Relaxed structures from a DFT study of the aqueous oxidation of the Si-Si bond of SiH2-Si on an edge of a ten-atom cage cut from silicon and capped with H, as on a (100) face (a cluster model of silicon) by peracetic acid; 3 further explicit waters, one-step oxidation

They can include metastable forms and fragments. Learned potentials proposed many of the starting structures.

The reactants' complex (2 C, 26 H, 6 O and 10 Si atoms, singlet), relaxed in B3LYP-D4 in a continuum of water:
44
pbc="F F F"
Si 2.849 -2.003 2.543
Si 1.036 -3.292 1.793
Si -0.738 -3.079 3.316
Si -1.386 -0.828 3.472
Si 0.435 0.459 4.205
Si 2.219 0.253 2.694
Si 1.548 1.002 0.573
Si -0.282 -0.262 -0.17
Si 0.352 -2.517 -0.315
Si -2.055 -0.072 1.353
O -0.994 1.676 -4.42
O -0.094 0.569 -4.321
C 1.034 0.866 -3.642
C 1.977 -0.298 -3.65
O 1.243 1.942 -3.119
O -3.059 0.877 -3.045
O -0.444 3.703 -1.718
O -2.98 2.839 -1.196
H 3.993 -2.144 1.598
H 3.298 -2.494 3.876
H 1.444 -4.724 1.695
H -1.893 -3.904 2.866
H -0.316 -3.576 4.655
H -2.518 -0.694 4.434
H 0.864 0.001 5.557
H 0.029 1.888 4.316
H 3.377 1.065 3.172
H 2.681 0.862 -0.382
H 1.18 2.445 0.639
H -0.724 0.216 -1.507
H 1.466 -2.67 -1.29
H -0.796 -3.333 -0.802
H -3.218 -0.868 0.871
H -2.492 1.351 1.449
H -1.799 1.335 -3.901
H 1.503 -1.211 -4.03
H 2.836 -0.036 -4.288
H 2.345 -0.453 -2.626
H -3.881 0.965 -3.552
H -3.114 1.562 -2.326
H 0.079 3.801 -0.908
H 0.067 3.071 -2.267
H -3.023 2.555 -0.27
H -2.049 3.149 -1.331

The products' complex (2 C, 26 H, 6 O and 10 Si atoms, singlet), relaxed in B3LYP-D4 in a continuum of water:
44
pbc="F F F"
Si 4.561 0.685 0.14
Si 3.077 2.455 -0.278
Si 2.424 2.297 -2.525
Si 1.227 0.313 -2.879
Si 2.457 -1.572 -2.194
Si 3.429 -1.363 -0.062
Si 1.841 -1.442 1.664
Si 0.229 0.215 1.273
Si 1.232 2.344 1.173
Si -0.799 0.39 -1.696
O -0.54 -0.182 -0.156
O -3.844 0.35 -0.159
C -3.655 0.636 1.114
C -3.39 2.092 1.37
O -3.69 -0.215 2.001
O -2.311 -2.573 2.602
O -4.078 -2.188 -0.691
O -1.552 -2.912 -0.011
H 5.686 0.754 -0.833
H 5.131 0.796 1.511
H 3.772 3.757 -0.06
H 3.642 2.324 -3.381
H 1.569 3.457 -2.903
H 0.913 0.178 -4.332
H 1.575 -2.772 -2.225
H 3.558 -1.797 -3.173
H 4.399 -2.484 0.108
H 1.2 -2.783 1.745
H 2.52 -1.164 2.961
H -0.798 0.233 2.345
H 0.223 3.375 0.8
H 1.7 2.636 2.558
H -1.804 -0.5 -2.323
H -1.334 1.773 -1.623
H -3.16 -2.533 -0.522
H -4.212 2.697 0.96
H -2.472 2.39 0.839
H -3.277 2.281 2.444
H -1.578 -2.293 3.171
H -2.812 -1.75 2.415
H -4.23 -2.311 -1.641
H -3.965 -0.648 -0.324
H -1.12 -2.052 -0.165
H -1.745 -2.894 0.958

A reactant or product on its own (16 H, 1 O and 10 Si atoms, singlet), relaxed in B3LYP-D4 in a continuum of water:
27
pbc="F F F"
O 0.037 2.465 -0.741
Si -1.175 2.096 -1.79
Si -1.783 -0.166 -1.639
Si 0.013 -1.56 -2.225
Si 1.704 -1.567 -0.597
Si 2.703 0.543 -0.346
Si 1.167 2.152 0.421
Si 0.12 1.415 2.395
Si -0.868 -0.696 2.119
Si -2.578 -0.676 0.511
Si 0.784 -2.228 1.459
H -0.714 2.413 -3.168
H -2.341 2.964 -1.48
H -2.891 -0.375 -2.619
H -0.489 -2.954 -2.382
H 0.568 -1.126 -3.537
H 2.75 -2.548 -1.012
H 3.307 0.984 -1.635
H 3.793 0.434 0.664
H 1.882 3.431 0.686
H 1.161 1.317 3.457
H -0.9 2.409 2.835
H -1.455 -1.128 3.422
H -3.629 0.308 0.895
H -3.209 -2.026 0.485
H 1.855 -2.292 2.493
H 0.189 -3.587 1.331
